Relaxed structures: Im-3m Mo(110) on Pm-3m LaSn3(110)

9 cells of Mo(110) on 2 of LaSn3(110), with [1-1-1] along [1-11]; the film is strained by +1.2% and +1.2% in the plane and −0.8% along its normal. The learned potential PET-MAD placed the film on the substrate, for up to three pairs of terminations. DFT then relaxed up to 6 Å on each side of the interface, with the rest of the substrate held and the rest of the film rigid, and the same atoms of each slab alone.

The interface (La8Mo54Sn24), relaxed in r2SCAN+rVV10:
86
Lattice="4.7812 6.7616 0 -4.7812 6.7616 0 0 0 38.4" pbc="T T F"
Sn -0.004 3.388 6.785
Sn -0.004 10.15 6.785
La 0 0.005 7.156
La 0 6.767 7.156
Sn -2.389 4.894 8.375
Sn 2.392 4.894 8.375
Sn -2.39 8.635 8.378
Sn 2.391 8.635 8.378
La -0.002 3.381 10.323
Sn -0.001 6.761 10.314
Sn 4.781 6.761 10.314
La -0.002 10.143 10.323
Sn -2.391 5.071 11.892
Sn 2.391 5.071 11.892
Sn -2.391 8.452 11.892
Sn 2.391 8.452 11.892
La 0 0 13.582
Sn 0 3.381 13.582
La 0 6.762 13.582
Sn 0 10.142 13.582
Sn -2.383 4.987 15.117
Sn -2.408 8.557 15.113
Sn 2.391 5.116 15.246
Sn 2.408 8.434 15.223
La 0.01 10.12 16.75
La -0.002 3.417 16.883
Sn -0.427 6.783 18.365
Sn -4.352 6.884 18.361
Sn 2.317 5.373 18.496
Sn 2.488 8.28 18.523
Sn -2.464 4.518 18.662
Sn -2.335 9.162 18.686
Mo 0.494 1.954 20.819
Mo -0.52 4.982 20.813
Mo 2.095 4.167 20.947
Mo -3.244 5.755 20.944
Mo 3.697 6.49 20.862
Mo 1.061 7.203 20.867
Mo 2.659 9.534 20.947
Mo -0.014 10.229 20.855
Mo -1.558 7.936 20.957
Mo 1.577 5.722 23.048
Mo 0.522 8.735 23.022
Mo -0.544 11.722 23.021
Mo -0.012 3.464 23.054
Mo -2.662 4.232 23.07
Mo -1.064 6.448 23.057
Mo -3.742 7.245 23.054
Mo 3.18 7.973 23.05
Mo -2.143 9.463 23.07
Mo 0.516 1.966 25.237
Mo 2.12 4.218 25.244
Mo -0.539 4.967 25.237
Mo -3.201 5.721 25.241
Mo 3.706 6.469 25.231
Mo 1.052 7.225 25.232
Mo -1.603 7.973 25.241
Mo 2.638 9.476 25.244
Mo -0.011 10.228 25.227
Mo -0.011 3.466 27.456
Mo -2.668 4.218 27.456
Mo 1.582 5.72 27.456
Mo -1.074 6.471 27.456
Mo -3.73 7.223 27.456
Mo 3.176 7.974 27.456
Mo 0.52 8.725 27.456
Mo -2.136 9.477 27.456
Mo -0.543 11.73 27.456
Mo 0.523 1.961 29.666
Mo 2.117 4.215 29.666
Mo -0.539 4.966 29.666
Mo -3.195 5.717 29.666
Mo 3.711 6.468 29.666
Mo 1.054 7.22 29.666
Mo -1.602 7.971 29.666
Mo 2.648 9.473 29.666
Mo -0.008 10.225 29.666
Mo -0.01 3.467 31.753
Mo -2.666 4.218 31.753
Mo 1.584 5.72 31.753
Mo -1.073 6.472 31.753
Mo -3.729 7.223 31.753
Mo 3.177 7.974 31.753
Mo 0.521 8.726 31.753
Mo -2.135 9.477 31.753
Mo -0.541 11.731 31.753

The strained slab of Im-3m Mo(110) alone (Mo54), relaxed in r2SCAN+rVV10:
54
Lattice="4.7812 6.7616 0 -4.7812 6.7616 0 0 0 24" pbc="T T F"
Mo 0.525 1.969 6.596
Mo 2.119 4.223 6.596
Mo -0.537 4.974 6.596
Mo -3.194 5.726 6.596
Mo 3.712 6.477 6.596
Mo 1.056 7.228 6.596
Mo -1.6 7.98 6.596
Mo 2.65 9.482 6.596
Mo -0.006 10.233 6.596
Mo -0.006 3.473 8.675
Mo -2.662 4.224 8.675
Mo 1.587 5.726 8.675
Mo -1.069 6.478 8.675
Mo -3.725 7.229 8.675
Mo 3.181 7.98 8.675
Mo 0.525 8.732 8.675
Mo -2.131 9.483 8.675
Mo -0.538 11.737 8.675
Mo 0.525 1.97 10.879
Mo 2.118 4.223 10.879
Mo -0.538 4.975 10.879
Mo -3.194 5.726 10.879
Mo 3.712 6.477 10.879
Mo 1.056 7.229 10.879
Mo -1.6 7.98 10.879
Mo 2.65 9.482 10.879
Mo -0.007 10.234 10.879
Mo -0.007 3.473 13.094
Mo -2.663 4.224 13.094
Mo 1.587 5.727 13.094
Mo -1.069 6.478 13.094
Mo -3.725 7.229 13.094
Mo 3.181 7.981 13.094
Mo 0.525 8.732 13.094
Mo -2.132 9.483 13.094
Mo -0.538 11.737 13.094
Mo 0.528 1.967 15.304
Mo 2.122 4.221 15.304
Mo -0.534 4.973 15.304
Mo -3.191 5.724 15.304
Mo 3.715 6.475 15.304
Mo 1.059 7.226 15.304
Mo -1.597 7.978 15.304
Mo 2.653 9.48 15.304
Mo -0.003 10.231 15.304
Mo -0.005 3.473 17.391
Mo -2.662 4.225 17.391
Mo 1.588 5.727 17.391
Mo -1.068 6.478 17.391
Mo -3.724 7.23 17.391
Mo 3.182 7.981 17.391
Mo 0.526 8.732 17.391
Mo -2.13 9.484 17.391
Mo -0.537 11.737 17.391

The interface (La8Mo54Sn24), relaxed in r2SCAN+rVV10:
86
Lattice="4.7812 6.7616 0 -4.7812 6.7616 0 0 0 40.32" pbc="T T F"
Sn -2.415 8.316 7.423
Sn 2.366 8.316 7.423
Sn -0.029 6.716 8.45
Sn -0.029 13.478 8.45
La -0.007 3.381 8.966
La -0.006 10.143 8.966
Sn -2.385 8.202 10.395
Sn 2.396 8.202 10.395
Sn -2.394 5.01 10.647
Sn 2.387 5.01 10.647
La -0.001 0.038 12.247
Sn -0.008 3.389 12.202
La -0.001 6.799 12.247
Sn -0.008 10.15 12.202
Sn -2.391 5.071 13.854
Sn 2.391 5.071 13.854
Sn -2.391 8.452 13.854
Sn 2.391 8.452 13.854
La -0.121 3.415 15.493
La 0.101 10.179 15.539
Sn -4.745 6.781 15.612
Sn -0.012 6.766 15.592
Sn -2.448 8.472 16.974
Sn 2.322 5.1 17.096
Sn 2.396 8.32 17.212
Sn -2.365 5.14 17.267
La -0.198 7.04 18.923
La 0.03 13.383 18.947
Sn -0.811 2.974 19.628
Sn 0.913 10.192 19.656
Sn 1.975 5.059 19.965
Sn -2.54 8.864 19.977
Mo 0.172 1.313 22.017
Mo -0.883 4.375 22.032
Mo -3.521 5.06 22.03
Mo 2.323 8.787 21.966
Mo 3.506 5.832 22.112
Mo 0.767 6.527 22.122
Mo -1.917 7.26 22.121
Mo -0.333 9.484 22.068
Mo 1.786 3.546 22.254
Mo -0.349 2.792 24.219
Mo -1.4 5.801 24.249
Mo 2.874 7.329 24.225
Mo 0.207 8.074 24.223
Mo 1.801 10.314 24.182
Mo -0.845 11.073 24.241
Mo 1.259 5.073 24.269
Mo -4.034 6.557 24.256
Mo -2.463 8.787 24.267
Mo 0.201 1.294 26.423
Mo 1.791 3.549 26.436
Mo -0.867 4.296 26.425
Mo -3.516 5.058 26.432
Mo 3.388 5.817 26.428
Mo 0.738 6.565 26.432
Mo -1.913 7.303 26.434
Mo 2.324 8.817 26.417
Mo -0.33 9.575 26.415
Mo -0.33 2.808 28.645
Mo 1.264 5.062 28.645
Mo -1.393 5.813 28.645
Mo -4.049 6.564 28.645
Mo 2.857 7.315 28.645
Mo 0.201 8.067 28.645
Mo -2.455 8.818 28.645
Mo 1.795 10.321 28.645
Mo -0.861 11.072 28.645
Mo 0.205 1.302 30.855
Mo 1.798 3.556 30.855
Mo -0.858 4.307 30.855
Mo -3.514 5.059 30.855
Mo 3.392 5.81 30.855
Mo 0.736 6.561 30.855
Mo -1.92 7.312 30.855
Mo 2.329 8.815 30.855
Mo -0.327 9.566 30.855
Mo -0.329 2.808 32.941
Mo 1.265 5.062 32.941
Mo -1.391 5.813 32.941
Mo -4.047 6.564 32.941
Mo 2.859 7.316 32.941
Mo 0.202 8.067 32.941
Mo -2.454 8.818 32.941
Mo 1.796 10.321 32.941
Mo -0.86 11.072 32.941

The interface (La8Mo54Sn24), relaxed in r2SCAN+rVV10:
86
Lattice="4.7812 6.7616 0 -4.7812 6.7616 0 0 0 38.4" pbc="T T F"
Sn -2.392 5.315 6.792
Sn 2.389 5.315 6.792
Sn -2.399 8.199 6.769
Sn 2.382 8.199 6.769
Sn -0.003 6.759 8.178
Sn 4.778 6.759 8.178
La -0.002 3.378 8.314
La -0.002 10.14 8.314
Sn -2.39 5.033 9.994
Sn 2.391 5.033 9.994
Sn -2.386 8.485 9.988
Sn 2.395 8.485 9.988
La 0 0 11.622
Sn 0 3.381 11.622
La 0 6.762 11.622
Sn 0 10.142 11.622
Sn -2.391 5.071 13.312
Sn 2.391 5.071 13.312
Sn -2.391 8.452 13.312
Sn 2.391 8.452 13.312
Sn -0.001 6.701 14.864
Sn -0.023 13.472 14.921
La -0.034 3.344 14.97
La 0.03 10.09 14.962
Sn -2.414 8.242 16.448
Sn 2.417 5.023 16.54
Sn 2.4 8.362 16.656
La -0.06 6.624 18.07
La 0.064 13.352 18.19
Sn 0.654 3.352 18.509
Sn -2.323 4.193 18.456
Sn -0.666 9.865 18.48
Mo 2.896 4.376 20.749
Mo 1.407 2.037 20.821
Mo -1.303 2.746 20.775
Mo 0.284 5.068 20.83
Mo 1.889 7.351 20.839
Mo -0.75 8.11 20.828
Mo 0.859 10.393 20.786
Mo -2.343 5.854 20.85
Mo 4.531 6.596 20.958
Mo 0.831 3.575 22.937
Mo -1.284 9.593 22.931
Mo -0.743 1.33 22.992
Mo -1.831 4.325 22.96
Mo 2.395 5.832 22.975
Mo -0.234 6.585 22.986
Mo -2.866 7.336 23.006
Mo 1.377 8.834 22.956
Mo 0.284 11.828 22.982
Mo 1.371 2.076 25.17
Mo -1.291 2.829 25.166
Mo 2.947 4.328 25.164
Mo 0.294 5.081 25.162
Mo -2.358 5.83 25.168
Mo 4.545 6.577 25.173
Mo 1.893 7.332 25.166
Mo -0.755 8.088 25.167
Mo 0.831 10.334 25.164
Mo -0.763 1.322 27.376
Mo 0.831 3.576 27.376
Mo -1.825 4.327 27.376
Mo 2.425 5.83 27.376
Mo -0.232 6.581 27.376
Mo -2.888 7.333 27.376
Mo 1.362 8.835 27.376
Mo -1.294 9.586 27.376
Mo 0.3 11.84 27.376
Mo 1.365 2.071 29.586
Mo -1.291 2.822 29.586
Mo 2.959 4.324 29.586
Mo 0.303 5.076 29.586
Mo -2.353 5.827 29.586
Mo 4.553 6.578 29.586
Mo 1.897 7.33 29.586
Mo -0.759 8.081 29.586
Mo 0.834 10.335 29.586
Mo -0.761 1.323 31.672
Mo 0.832 3.576 31.672
Mo -1.824 4.328 31.672
Mo 2.426 5.83 31.672
Mo -0.23 6.582 31.672
Mo -2.886 7.333 31.672
Mo 1.363 8.835 31.672
Mo -1.293 9.587 31.672
Mo 0.301 11.841 31.672
